Relaxed structures from a DFT study of interstitial H in amorphous In-Ga-Zn oxide (In:Ga:Zn = 3:1:1)

They can include metastable forms and reference structures, such as a clean host or a free molecule. Learned potentials proposed many of the starting structures, and made any amorphous part.

A periodic cell (Ga14HIn42O98Zn14, charge +1), relaxed in HSE06:
169
Lattice="13.0071 0 0 0 13.0071 0 0 0 13.0071" pbc="T T T"
O 11.85 0.737 0.017
O 3.185 5.805 0.047
O 0.247 6.31 -0.001
O 2.289 8.489 0.037
O 3.66 11.216 0.16
O 8.177 8.33 0.275
O 6.433 10.492 0.276
O 10.358 5.726 0.526
Ga 5.033 6.005 0.553
Ga 11.644 7.067 0.622
Zn 11.553 10.34 0.631
Ga 1.832 6.841 0.723
Zn 8.414 10.32 0.678
O 8.952 0.663 0.797
O 6.934 5.465 0.758
Ga 8.084 2.224 0.871
In 3.268 3.448 0.882
In 1.889 10.338 0.939
In 12.585 2.379 0.999
O 1.197 3.721 1.007
O 5.444 7.7 1.24
Ga 5.081 10.979 1.35
O 1.595 12.609 1.26
Ga 3.243 0.416 1.362
O 6.319 2.244 1.484
O 12.028 8.663 1.546
O 4.501 4.777 2.005
In 7.483 7.262 1.961
O 11.617 11.766 2.091
Zn 10.031 0.016 2.214
O 4.763 12.657 2.173
O 8.639 3.376 2.272
O 11.754 3.64 2.381
In 6.567 4.182 2.382
O 8.883 11.221 2.371
In 10.103 4.985 2.463
O 1.806 6.607 2.52
O 3.441 1.964 2.56
O 11.922 6.341 2.716
In 0.441 4.931 2.806
O 4.448 10.107 2.813
O 1.242 10.182 2.838
O 9.137 6.724 3.045
O 0.32 1.566 3.119
In 5.547 1.377 3.233
In 0.46 12.219 3.156
Ga 12.207 8.061 3.289
In 3.497 5.812 3.499
O 6.455 5.996 3.474
O 7.484 8.965 3.48
Zn 10.556 10.889 3.508
O 10.312 1.125 3.805
Ga 2.057 1.819 3.837
O 2.068 4.127 3.823
In 7.612 11.284 4.009
O 2.277 12.925 3.965
O 7.279 0.415 4.059
In 5.513 8.744 4.094
Zn 2.12 9.013 4.143
O 10.92 9.129 4.155
In 3.938 11.669 4.245
In 8.625 2.375 4.263
In 11.812 2.622 4.261
O 6.541 3.126 4.268
O 3.684 7.79 4.36
O 10 4.05 4.495
In 9.147 8.077 4.588
O 0.324 8.181 4.797
O 12.222 11.716 4.805
O 4.791 0.524 5.089
O 12.623 4.539 5.071
O 5.838 10.681 5.067
O 9.321 11.502 5.159
In 6.269 5.164 5.331
O 4.2 5.251 5.341
O 2.797 10.386 5.359
Zn 10.812 12.973 5.46
O 2.087 2.169 5.664
Ga 10.92 5.138 5.691
In 12.348 9.9 5.715
O 10.468 6.91 5.784
O 6.098 7.44 5.846
In 1.828 4.346 5.906
In 6.761 0.802 6.143
O 11.823 1.708 6.132
O 8.622 1.713 6.254
In 3.937 7.123 6.442
O 8.575 8.98 6.448
O 1.936 6.382 6.475
In 3.5 0.976 6.696
Ga 0.548 7.451 6.81
O 7.002 4.34 7.01
Zn 5.522 10.716 7.02
Ga 7.231 7.921 7.203
O 0.683 9.215 7.195
In 9.108 11.125 7.217
Zn 0.344 1.902 7.279
O 10.991 9.969 7.28
O 10.437 4.494 7.364
In 2.365 10.471 7.365
O 6.978 12.138 7.409
O 3.424 4.084 7.516
O 10.543 12.723 7.496
O 5.372 1.65 7.606
In 10.256 1.853 7.639
O 4.008 12.019 7.587
O 0.754 3.91 7.694
H 3.604 5.025 7.722
In 10.261 7.94 7.658
O 3.681 8.851 7.689
O 0.935 11.931 7.923
O 8.425 6.821 8.05
O 12.259 6.853 8.026
O 2.077 1.47 8.229
O 4.921 6.188 8.154
O 6.299 9.184 8.22
Zn 12.03 11.574 8.201
In 5.479 3.779 8.307
In 8.472 4.805 8.511
In 12.052 4.562 8.628
O 12.004 2.348 8.91
O 9.219 2.925 9.039
In 5.618 12.982 8.99
In 2.187 3.335 9.127
In 4.693 7.896 9.277
O 8.789 10.768 9.251
In 1.893 12.876 9.546
O 10.322 8.386 9.709
Ga 7.194 10.051 9.656
O 6.91 4.069 9.811
O 4.158 3.328 9.896
O 11.987 11.05 10.063
O 5.89 11.236 10.101
O 3.02 6.867 10.181
O 3.889 0.172 10.338
In 12.131 7.455 10.282
O 2.169 10.93 10.374
O 6.441 1.142 10.549
O 11.937 5.41 10.483
Zn 10.247 10.361 10.482
In 8.271 2.014 10.561
O 0.813 8.593 10.567
O 9.93 0.776 10.803
O 7.337 8.607 10.751
Ga 0.452 10.378 10.831
In 11.819 1.638 10.877
O 1.818 4.196 10.909
O 8.925 5.658 10.933
O 0.656 0.66 10.96
In 3.737 5.141 11.081
O 4.301 9.048 11.065
Ga 2.528 8.254 11.23
In 4.119 11.195 11.154
In 4.728 1.944 11.402
In 9.139 7.668 11.455
In 7.09 4.879 11.719
O 5.543 6.412 11.685
Zn 10.426 4.737 11.864
Zn 0.313 4.644 11.97
O 11.117 7.975 12.084
O 11.825 3.331 12.162
O 8.236 3.148 12.297
O 4.868 3.838 12.41
In 6.08 8.545 12.412
Zn 10.014 12.8 12.439
O 9.973 10.837 12.472
O 0.273 10.776 12.638
Zn 0.484 12.773 12.66
O 3.399 1.53 12.931

A periodic cell (Ga14HIn42O98Zn14, charge +1), relaxed in r2SCAN:
169
Lattice="13.0071 0 0 0 13.0071 0 0 0 13.0071" pbc="T T T"
O 8.123 8.371 0.248
O 6.388 10.548 0.316
O 3.656 11.311 0.298
O 10.335 5.717 0.451
Ga 4.967 6.004 0.478
Ga 1.817 6.905 0.59
Ga 11.635 7.066 0.616
Zn 11.493 10.338 0.609
O 6.876 5.52 0.689
Zn 8.387 10.364 0.683
O 8.905 0.64 0.779
Ga 8.05 2.213 0.846
In 3.253 3.422 0.923
O 1.189 3.761 0.906
In 12.584 2.387 0.951
In 1.812 10.337 0.974
O 5.365 7.697 1.198
Ga 3.267 0.317 1.342
O 1.56 12.585 1.27
O 6.275 2.248 1.466
O 12.096 8.702 1.479
Ga 5.072 10.947 1.486
O 4.469 4.809 1.971
In 7.409 7.302 1.968
O 11.581 11.756 2.082
Zn 10.023 0.021 2.179
O 8.603 3.393 2.227
O 11.769 3.68 2.326
In 6.54 4.214 2.33
O 4.778 12.638 2.292
In 10.09 4.992 2.404
O 1.816 6.692 2.406
O 8.867 11.219 2.372
O 3.413 1.924 2.566
O 11.916 6.409 2.608
In 0.45 5.001 2.819
O 1.166 10.11 2.899
O 4.404 10.061 2.916
O 0.294 1.536 3.036
O 9.102 6.732 2.987
In 0.407 12.193 3.143
Ga 12.313 8.127 3.22
In 5.525 1.409 3.267
In 3.518 5.903 3.486
O 6.357 6.049 3.457
O 7.449 8.962 3.51
Zn 10.547 10.912 3.536
O 10.312 1.139 3.755
Ga 2.015 1.687 3.797
O 2.129 4.25 3.778
O 2.25 12.833 3.936
In 7.608 11.297 4.021
O 7.274 0.444 4.085
O 10.994 9.146 4.127
In 8.625 2.389 4.234
In 11.824 2.652 4.205
O 6.534 3.176 4.241
In 5.492 8.734 4.234
Zn 2.162 9.021 4.193
O 9.968 4.08 4.438
In 3.951 11.703 4.373
O 3.661 7.772 4.496
In 9.207 8.089 4.537
O 0.365 8.097 4.785
O 12.231 11.732 4.838
O 12.606 4.586 4.964
O 5.859 10.71 5.12
O 9.35 11.53 5.141
O 4.769 0.601 5.167
In 6.291 5.152 5.312
Zn 10.811 0.003 5.448
O 4.202 5.238 5.381
O 2.873 10.335 5.458
O 1.922 2.122 5.572
Ga 10.925 5.134 5.646
In 12.423 9.896 5.724
O 10.468 6.907 5.762
In 2.08 4.307 5.89
O 6.072 7.394 5.958
O 11.819 1.715 6.066
In 6.828 0.793 6.192
O 8.678 1.742 6.243
O 8.626 9.005 6.404
O 1.963 6.301 6.624
In 3.597 1.37 6.747
In 3.951 6.994 6.655
Ga 0.539 7.379 6.718
O 7.022 4.394 7.025
Zn 0.382 1.909 7.142
O 0.759 9.133 7.148
Zn 5.595 10.753 7.072
Ga 7.314 7.952 7.183
In 9.152 11.139 7.219
O 3.554 3.478 7.293
O 10.476 4.436 7.308
O 11.046 9.974 7.295
O 7.096 12.104 7.426
In 2.49 10.329 7.485
O 10.589 12.746 7.495
In 10.307 1.924 7.623
O 0.801 3.893 7.576
O 5.558 1.603 7.71
In 10.324 7.934 7.655
O 4.106 11.896 7.739
O 12.267 6.813 7.985
O 3.689 8.653 7.968
O 8.464 6.843 8.071
O 2.01 1.335 8.193
O 6.358 9.206 8.201
O 0.986 11.634 8.219
Zn 12.024 11.588 8.231
In 5.407 3.874 8.278
O 4.829 6.039 8.45
In 8.497 4.809 8.534
In 12.127 4.574 8.573
O 12.084 2.344 8.867
In 2.217 3.272 9.002
In 5.655 12.942 9.03
O 9.332 2.983 9.104
O 8.844 10.739 9.265
H 2.358 6.98 9.469
In 5.022 7.832 9.486
In 1.992 12.802 9.588
O 10.316 8.385 9.721
Ga 7.249 10.045 9.656
O 6.901 3.954 9.794
O 4.112 3.291 9.92
O 11.896 11.21 10.131
O 6.021 11.254 10.211
O 2.909 7.089 10.255
O 3.911 0.13 10.414
O 11.844 5.39 10.447
In 12.102 7.428 10.366
In 8.249 2.032 10.524
O 0.705 8.676 10.461
Zn 10.245 10.329 10.53
O 1.721 4.441 10.614
O 6.459 1.071 10.662
O 7.219 8.5 10.666
O 2.267 10.695 10.663
O 9.915 0.773 10.763
In 11.837 1.594 10.816
Ga 0.358 10.455 10.814
O 8.872 5.632 10.875
O 0.708 0.615 10.97
In 3.696 5.144 10.992
Ga 2.493 8.738 11.128
O 4.408 9.097 11.129
In 4.286 11.248 11.326
In 4.763 1.956 11.44
In 9.095 7.631 11.438
O 5.46 6.423 11.509
In 7.03 4.845 11.675
Zn 10.392 4.679 11.808
Zn 0.318 4.643 11.912
O 11.851 3.316 12.102
O 11.041 8.033 12.123
O 8.248 3.166 12.291
O 4.866 3.88 12.407
In 6.073 8.596 12.45
Zn 9.987 12.815 12.4
O 9.92 10.852 12.479
O 0.203 10.79 12.643
Zn 0.456 12.774 12.677
O 0.225 6.381 12.85
O 3.151 5.822 12.947
O 11.809 0.725 12.99
O 3.417 1.504 12.953
O 2.282 8.583 12.968

A periodic cell (Ga14HIn42O98Zn14, charge +1), relaxed in HSE06:
169
Lattice="13.0071 0 0 0 13.0071 0 0 0 13.0071" pbc="T T T"
O 8.134 8.359 0.262
O 6.402 10.535 0.329
O 3.675 11.285 0.27
O 10.365 5.702 0.477
Ga 4.982 5.998 0.482
Ga 1.823 6.91 0.606
Ga 11.64 7.062 0.615
Zn 11.507 10.346 0.621
O 6.875 5.498 0.689
Zn 8.394 10.362 0.692
O 8.917 0.651 0.788
Ga 8.039 2.209 0.854
In 3.263 3.419 0.94
O 1.208 3.751 0.945
In 12.589 2.416 0.953
In 1.841 10.355 0.953
O 5.395 7.688 1.187
O 1.578 12.591 1.259
Ga 3.265 0.345 1.354
O 6.276 2.239 1.497
O 12.049 8.688 1.499
Ga 5.079 10.966 1.471
O 4.468 4.817 1.984
In 7.422 7.286 1.968
O 11.576 11.761 2.091
Zn 10.007 0.022 2.203
O 8.601 3.389 2.229
O 11.77 3.673 2.341
In 6.539 4.202 2.33
O 4.77 12.653 2.275
In 10.088 4.985 2.416
O 1.811 6.689 2.413
O 8.858 11.218 2.397
O 3.402 1.928 2.582
O 11.92 6.389 2.631
In 0.446 4.996 2.825
O 1.2 10.134 2.863
O 4.441 10.094 2.919
O 9.116 6.733 2.981
O 0.286 1.532 3.055
In 0.41 12.179 3.131
Ga 12.271 8.101 3.233
In 5.527 1.4 3.282
In 3.499 5.909 3.48
O 6.411 6.013 3.452
O 7.448 8.94 3.519
Zn 10.543 10.896 3.536
O 10.298 1.143 3.773
Ga 2.002 1.667 3.806
O 2.111 4.29 3.806
O 2.241 12.824 3.932
In 7.614 11.298 4.044
O 7.254 0.428 4.109
O 10.966 9.128 4.138
In 8.616 2.391 4.245
In 11.813 2.644 4.211
O 6.532 3.16 4.239
In 5.496 8.755 4.233
Zn 2.16 9.032 4.177
O 9.955 4.071 4.441
In 3.95 11.708 4.367
O 3.678 7.781 4.467
In 9.184 8.071 4.543
O 0.349 8.121 4.776
O 12.232 11.71 4.822
O 12.578 4.563 4.977
O 5.871 10.711 5.121
O 4.748 0.599 5.167
O 9.346 11.516 5.16
In 6.27 5.144 5.295
O 4.197 5.257 5.364
O 2.888 10.338 5.444
Zn 10.821 12.996 5.449
O 1.936 2.144 5.57
Ga 10.907 5.126 5.647
In 12.396 9.886 5.715
O 10.441 6.894 5.763
In 2.075 4.329 5.897
O 6.071 7.403 5.944
O 11.817 1.713 6.076
In 6.83 0.788 6.205
O 8.673 1.732 6.238
O 8.618 8.982 6.417
O 1.962 6.323 6.603
In 3.953 7.008 6.626
In 3.608 1.43 6.73
Ga 0.544 7.401 6.719
O 6.992 4.39 7.001
Zn 0.386 1.936 7.145
O 0.756 9.158 7.123
Zn 5.61 10.745 7.074
Ga 7.302 7.931 7.191
In 9.159 11.132 7.228
O 3.561 3.515 7.293
O 10.466 4.455 7.323
O 11.039 9.956 7.287
O 7.097 12.106 7.43
In 2.493 10.338 7.461
O 10.599 12.728 7.496
In 10.305 1.887 7.623
O 0.812 3.91 7.592
In 10.301 7.922 7.647
O 5.54 1.592 7.695
O 4.119 11.845 7.769
O 3.672 8.653 7.938
O 12.262 6.829 7.965
O 8.457 6.814 8.061
O 2.035 1.364 8.191
O 6.356 9.182 8.224
Zn 12.042 11.558 8.231
O 1.009 11.65 8.2
In 5.405 3.919 8.289
O 4.853 6.079 8.407
In 8.483 4.778 8.479
In 12.123 4.581 8.557
O 12.056 2.368 8.872
O 9.248 2.928 9.036
In 2.24 3.295 8.996
In 5.629 12.938 9.02
O 8.833 10.738 9.261
H 2.354 6.956 9.481
In 4.979 7.848 9.455
In 1.989 12.817 9.566
O 10.302 8.376 9.709
Ga 7.239 10.048 9.667
O 6.904 4.018 9.778
O 4.127 3.315 9.918
O 11.914 11.16 10.119
O 6.015 11.264 10.215
O 2.918 7.078 10.251
In 12.084 7.443 10.333
O 3.892 0.122 10.41
O 11.882 5.407 10.422
In 8.242 2.019 10.523
O 0.703 8.65 10.479
Zn 10.238 10.338 10.527
O 6.433 1.099 10.619
O 1.752 4.43 10.621
O 7.251 8.528 10.702
O 2.266 10.666 10.662
O 9.932 0.811 10.785
In 11.85 1.618 10.82
Ga 0.368 10.43 10.83
O 0.689 0.594 10.941
O 8.897 5.641 10.92
In 3.703 5.137 11.032
Ga 2.495 8.719 11.136
O 4.419 9.079 11.119
In 4.268 11.234 11.296
In 4.75 1.96 11.433
In 9.097 7.637 11.447
O 5.466 6.392 11.519
In 7.058 4.862 11.669
Zn 10.443 4.725 11.808
Zn 0.338 4.668 11.895
O 11.88 3.333 12.093
O 11.046 7.999 12.105
O 8.172 3.129 12.281
O 4.822 3.858 12.427
Zn 10.004 12.835 12.413
In 6.087 8.599 12.454
O 9.929 10.863 12.485
O 0.216 10.793 12.649
Zn 0.463 12.78 12.67
O 0.234 6.368 12.886
O 11.841 0.761 12.995
O 3.428 1.509 12.96
O 3.163 5.846 12.961
O 2.272 8.585 12.969

A periodic cell (Ga14HIn42O98Zn14, charge -1), relaxed in r2SCAN:
169
Lattice="13.0071 0 0 0 13.0071 0 0 0 13.0071" pbc="T T T"
O 11.791 0.738 0.028
O 3.136 5.849 0.039
O 2.269 8.537 0.036
O 6.331 10.59 0.249
O 3.593 11.312 0.266
O 10.368 5.667 0.441
O 8.129 8.515 0.366
Ga 4.985 5.983 0.516
Ga 11.614 7.056 0.591
Zn 11.47 10.346 0.603
Ga 1.805 6.887 0.733
Zn 8.361 10.41 0.696
O 8.882 0.679 0.756
Ga 8.009 2.247 0.835
O 6.844 5.447 0.791
In 3.219 3.414 0.929
In 12.58 2.386 0.998
O 1.167 3.768 1.018
In 1.804 10.335 0.974
O 5.378 7.703 1.212
O 1.513 12.589 1.279
Ga 3.222 0.318 1.353
Ga 5.03 10.948 1.433
O 6.252 2.237 1.488
O 12.003 8.685 1.478
In 7.421 7.301 1.939
O 4.435 4.788 2.026
Zn 10.014 0.034 2.14
O 11.564 11.748 2.074
O 8.587 3.384 2.24
O 4.737 12.627 2.277
O 11.736 3.668 2.366
In 6.493 4.198 2.397
In 10.068 4.984 2.406
O 8.845 11.287 2.366
O 1.77 6.706 2.541
O 3.391 1.923 2.58
O 11.884 6.396 2.654
In 0.413 4.989 2.897
O 1.115 10.093 2.878
O 4.372 10.063 2.877
O 9.076 6.711 3.009
O 0.28 1.543 3.076
In 0.383 12.194 3.147
Ga 12.249 8.122 3.229
In 5.492 1.393 3.271
In 3.503 5.885 3.516
O 6.335 6.079 3.483
O 7.454 9.007 3.506
Zn 10.511 10.916 3.522
O 10.316 1.127 3.728
Ga 2.005 1.703 3.828
O 2.103 4.221 3.835
O 2.231 12.841 3.919
In 7.572 11.292 4.013
O 7.238 0.425 4.064
O 10.939 9.148 4.126
In 8.604 2.362 4.201
In 11.794 2.639 4.239
In 5.487 8.73 4.167
Zn 2.122 9.005 4.168
O 6.516 3.159 4.274
In 3.927 11.7 4.36
O 9.932 4.062 4.461
O 3.65 7.792 4.469
In 9.151 8.095 4.544
O 0.314 8.132 4.8
O 12.183 11.734 4.817
O 12.563 4.568 5.003
O 5.804 10.705 5.108
O 9.311 11.511 5.137
O 4.752 0.601 5.162
In 6.3 5.202 5.34
O 4.205 5.248 5.393
O 2.764 10.37 5.408
Zn 10.742 13.002 5.433
O 1.943 2.103 5.615
Ga 10.882 5.127 5.656
O 10.416 6.895 5.75
In 12.4 9.912 5.719
In 2.143 4.298 5.94
O 6.08 7.448 5.892
O 8.744 1.602 6.142
O 11.837 1.687 6.092
In 6.833 0.789 6.189
O 8.576 9.009 6.415
O 1.959 6.337 6.528
In 3.94 7.064 6.595
Ga 0.552 7.412 6.747
In 3.617 1.329 6.797
O 7.073 4.365 6.99
Zn 5.535 10.753 7.077
Zn 0.41 1.923 7.152
Ga 7.246 7.953 7.211
O 0.72 9.168 7.187
In 9.112 11.116 7.216
O 3.599 3.479 7.313
O 10.48 4.455 7.343
O 11.009 9.955 7.267
In 2.425 10.426 7.444
O 7.064 12.089 7.418
O 10.578 12.693 7.489
In 10.309 1.831 7.622
O 0.849 3.918 7.628
In 10.27 7.932 7.622
O 5.594 1.621 7.706
O 4.062 12.003 7.665
O 3.707 8.792 7.823
O 12.248 6.838 7.97
O 0.939 11.82 8.005
O 8.427 6.859 8.061
O 2.016 1.408 8.236
O 5.038 6.168 8.244
O 6.321 9.231 8.212
Zn 12.03 11.551 8.207
In 5.462 3.953 8.283
In 8.561 4.793 8.511
In 12.144 4.595 8.572
O 8.992 2.76 8.817
O 12.01 2.398 8.887
In 5.647 12.988 9.05
In 2.281 3.321 9.053
O 8.826 10.769 9.278
In 4.822 7.859 9.418
In 1.928 12.84 9.563
O 10.343 8.395 9.674
Ga 7.214 10.076 9.656
O 6.921 4.094 9.841
O 4.211 3.367 9.903
O 11.961 11.062 10.08
O 3.011 6.91 10.18
O 5.929 11.252 10.163
In 12.164 7.456 10.269
O 3.895 0.189 10.388
In 8.206 2.104 10.534
O 9.281 5.431 10.498
O 12.166 5.411 10.458
Zn 10.245 10.337 10.528
O 2.201 10.92 10.488
O 0.813 8.634 10.55
O 6.441 1.097 10.7
O 7.283 8.578 10.689
O 9.909 0.869 10.78
In 11.84 1.647 10.843
Ga 0.443 10.412 10.842
O 1.848 4.118 10.882
O 0.638 0.608 10.968
In 3.71 5.152 11.075
O 4.321 9.09 11.139
Ga 2.535 8.313 11.22
In 9.139 7.54 11.283
In 4.172 11.235 11.265
In 4.719 1.978 11.453
O 5.482 6.409 11.624
Zn 10.561 4.709 11.75
In 7.243 5.032 11.663
Zn 0.407 4.652 11.988
O 11.065 7.957 12.046
O 11.904 3.326 12.141
H 7.991 6.594 12.245
O 8.217 3.219 12.299
In 6.119 8.574 12.434
Zn 9.966 12.855 12.381
O 4.755 3.843 12.483
O 9.933 10.9 12.46
O 0.203 10.778 12.651
Zn 0.422 12.769 12.675
O 3.355 1.477 12.958
O 0.241 6.351 12.969

A periodic cell (Ga14HIn42O98Zn14, charge -1), relaxed in HSE06:
169
Lattice="13.0071 0 0 0 13.0071 0 0 0 13.0071" pbc="T T T"
O 11.821 0.772 0.03
O 3.144 5.863 0.042
O 2.252 8.533 0.038
O 6.335 10.582 0.245
O 3.604 11.284 0.248
O 8.123 8.506 0.405
O 10.383 5.648 0.453
Ga 4.996 5.979 0.517
Ga 11.611 7.047 0.578
Zn 11.478 10.354 0.612
Ga 1.804 6.879 0.738
Zn 8.36 10.405 0.701
O 8.895 0.697 0.768
Ga 8.007 2.252 0.846
O 6.845 5.432 0.795
In 3.225 3.411 0.946
In 1.819 10.348 0.948
In 12.582 2.417 0.993
O 1.182 3.758 1.051
O 5.396 7.691 1.204
O 1.527 12.597 1.267
Ga 3.219 0.343 1.369
Ga 5.037 10.963 1.418
O 6.26 2.233 1.518
O 11.967 8.669 1.482
In 7.425 7.285 1.949
O 4.435 4.795 2.034
O 11.556 11.754 2.083
Zn 9.989 0.034 2.171
O 8.586 3.383 2.249
O 4.732 12.641 2.26
O 11.733 3.661 2.375
In 6.493 4.191 2.401
In 10.065 4.979 2.412
O 8.831 11.285 2.388
O 1.764 6.692 2.538
O 3.382 1.926 2.598
O 11.885 6.374 2.658
O 1.148 10.118 2.843
In 0.408 4.981 2.914
O 4.421 10.091 2.882
O 9.089 6.711 3.007
O 0.272 1.539 3.097
In 0.386 12.183 3.13
Ga 12.208 8.094 3.228
In 5.499 1.384 3.284
In 3.486 5.885 3.511
O 6.386 6.041 3.491
O 7.452 8.991 3.53
Zn 10.503 10.901 3.52
O 10.298 1.131 3.755
Ga 1.994 1.678 3.839
O 2.093 4.256 3.864
O 2.226 12.826 3.91
In 7.579 11.286 4.038
O 7.225 0.409 4.091
Zn 2.118 9.01 4.15
O 10.913 9.131 4.125
In 8.596 2.371 4.222
In 11.781 2.632 4.241
In 5.49 8.753 4.181
O 6.516 3.146 4.274
In 3.933 11.703 4.345
O 3.666 7.793 4.44
O 9.919 4.058 4.463
In 9.132 8.078 4.552
O 0.299 8.145 4.774
O 12.191 11.711 4.803
O 12.534 4.552 5.002
O 5.815 10.711 5.115
O 4.735 0.594 5.158
O 9.312 11.503 5.152
In 6.291 5.188 5.337
O 4.209 5.26 5.38
O 2.794 10.367 5.386
Zn 10.766 12.988 5.439
O 1.961 2.113 5.617
Ga 10.865 5.122 5.655
In 12.369 9.892 5.699
O 10.397 6.889 5.752
In 2.162 4.308 5.95
O 6.077 7.452 5.89
O 11.83 1.693 6.099
In 6.834 0.774 6.201
O 8.72 1.62 6.16
O 8.568 8.993 6.427
O 1.963 6.35 6.504
In 3.943 7.071 6.564
Ga 0.561 7.424 6.741
In 3.629 1.356 6.789
O 7.05 4.389 7.002
O 0.722 9.185 7.141
Zn 5.545 10.756 7.084
Zn 0.413 1.945 7.153
Ga 7.235 7.942 7.222
In 9.121 11.11 7.221
O 3.613 3.495 7.317
O 11.004 9.942 7.254
O 10.479 4.481 7.355
In 2.423 10.438 7.405
O 7.07 12.085 7.423
O 10.582 12.688 7.491
In 10.301 1.818 7.624
O 0.866 3.928 7.634
In 10.258 7.923 7.614
O 5.581 1.596 7.694
O 4.063 11.976 7.681
O 3.676 8.787 7.79
O 12.257 6.852 7.95
O 0.955 11.814 8.014
O 8.423 6.849 8.061
O 2.038 1.415 8.236
O 5.018 6.193 8.23
O 6.306 9.208 8.238
Zn 12.041 11.529 8.208
In 5.459 3.998 8.3
In 8.56 4.788 8.513
In 12.152 4.6 8.553
O 9 2.761 8.824
O 12.001 2.411 8.879
In 2.3 3.324 9.047
In 5.625 12.987 9.05
O 8.819 10.758 9.268
In 4.758 7.879 9.382
In 1.935 12.842 9.556
O 10.348 8.379 9.657
Ga 7.206 10.079 9.663
O 6.926 4.121 9.836
O 4.218 3.384 9.905
O 11.964 11.023 10.072
O 3.01 6.902 10.197
In 12.165 7.468 10.246
O 5.923 11.26 10.163
O 3.891 0.186 10.393
O 12.175 5.43 10.422
In 8.203 2.104 10.53
O 9.283 5.419 10.498
Zn 10.234 10.343 10.53
O 2.195 10.939 10.507
O 0.816 8.63 10.555
O 6.428 1.122 10.671
O 7.333 8.619 10.732
O 9.92 0.9 10.798
In 11.849 1.663 10.834
Ga 0.449 10.408 10.845
O 0.619 0.594 10.938
O 1.859 4.128 10.859
In 3.712 5.151 11.095
O 4.321 9.078 11.123
Ga 2.534 8.3 11.236
In 9.143 7.518 11.251
In 4.166 11.222 11.253
In 4.713 1.981 11.449
O 5.49 6.385 11.637
Zn 10.58 4.728 11.747
In 7.253 5.035 11.667
Zn 0.412 4.673 11.946
O 11.059 7.918 12.021
O 11.928 3.338 12.121
O 8.174 3.2 12.293
H 7.995 6.605 12.25
In 6.145 8.565 12.444
Zn 9.981 12.877 12.396
O 4.726 3.828 12.491
O 9.937 10.913 12.466
O 0.207 10.783 12.65
Zn 0.43 12.779 12.664
O 3.371 1.483 12.967
O 0.244 6.344 12.973
